Relaxed surfaces of In5As3S3 (Cm)

Miller indices refer to the conventional cell with roughly a = 7.2 Å, b = 12.5 Å, c = 7.2 Å, beta = 109.5°. A slab's termination, or an adsorbate's site, needn't be the most stable one. Unless it was free, the lattice is the bulk crystal's, which may come from another functional.

A (010) slab (6 As, 10 In and 6 S atoms), relaxed in r2SCAN:
22
Lattice="7.1593 0 0 -2.5149 6.8668 0 0 0 24.8297" pbc="T T F"
S 1.968 1.094 6.557
As 4.943 4.267 6.846
In 2.706 3.144 7.56
In -2.341 6.755 7.693
In -1.166 3.343 9.108
As 5.515 0.783 9.296
S 1.22 4.249 9.255
S 2.273 0.938 11.319
As 4.787 4.396 11.296
In 6.986 0.171 11.357
In 2.338 3.467 11.384
In -1.241 3.467 13.446
In 3.407 0.171 13.473
S 5.853 0.938 13.511
As 1.208 4.396 13.534
As 1.935 0.783 15.533
S 4.799 4.249 15.574
In 2.413 3.343 15.722
In 1.239 6.755 17.137
In -0.873 3.144 17.269
As 1.363 4.267 17.984
S 5.548 1.094 18.273

A (33-1) slab (15 As, 25 In and 15 S atoms), relaxed in r2SCAN with the first 11 atoms held:
55
Lattice="7.2331 0 0 -0.1908 20.6031 0 0 0 23.0641" pbc="T T F"
As 6.061 19.889 11.317
In 1.058 13.629 11.56
In 3.557 20.498 11.646
As 3.561 2.543 11.74
In 1.14 3.523 11.682
S 1.167 6.034 11.658
S 5.919 9.547 11.734
In 3.551 10.391 11.718
S 3.523 12.902 11.663
As 1.035 16.278 11.747
In 5.844 17.34 11.739
S 5.13 19.395 6.575
As 3.745 2.548 7.224
As 1.221 6.046 7.247
As 6.102 9.484 7.253
S 1.007 17.015 7.36
S 3.409 12.847 7.601
In 3.772 0.032 7.893
In 3.853 10.526 7.913
In 5.983 17.575 7.919
In 1.48 3.595 7.968
In 6.197 7.06 8.072
As 0.073 13.028 9.237
In 4.743 3.358 9.54
In 2.346 6.784 9.531
In 4.778 13.604 9.515
In 2.103 17.191 9.529
S 7.175 2.583 9.646
As 2.274 9.39 9.639
In 7.059 10.473 9.582
As 4.563 16.284 9.646
S 4.726 5.897 9.68
S 2.136 19.783 9.681
As 4.951 6.12 13.182
In 2.548 6.948 13.662
S -0.053 12.96 13.736
S 2.311 19.768 13.726
In -0.156 20.424 13.665
As 7.142 2.522 13.803
As 2.308 9.548 13.832
S 4.691 16.306 13.768
In 4.735 3.626 13.914
In 7.058 10.455 13.852
In 2.327 17.229 13.876
In 6.08 7.289 15.14
In 1.513 3.77 15.369
In 6.333 17.343 15.358
In 1.506 13.761 15.582
S 1.154 6.201 15.689
S 5.946 19.688 15.696
In 3.732 10.646 15.797
S 3.655 3.017 16.046
As 1.317 16.342 16.145
As 6.145 9.634 16.189
As 3.179 12.695 17.098
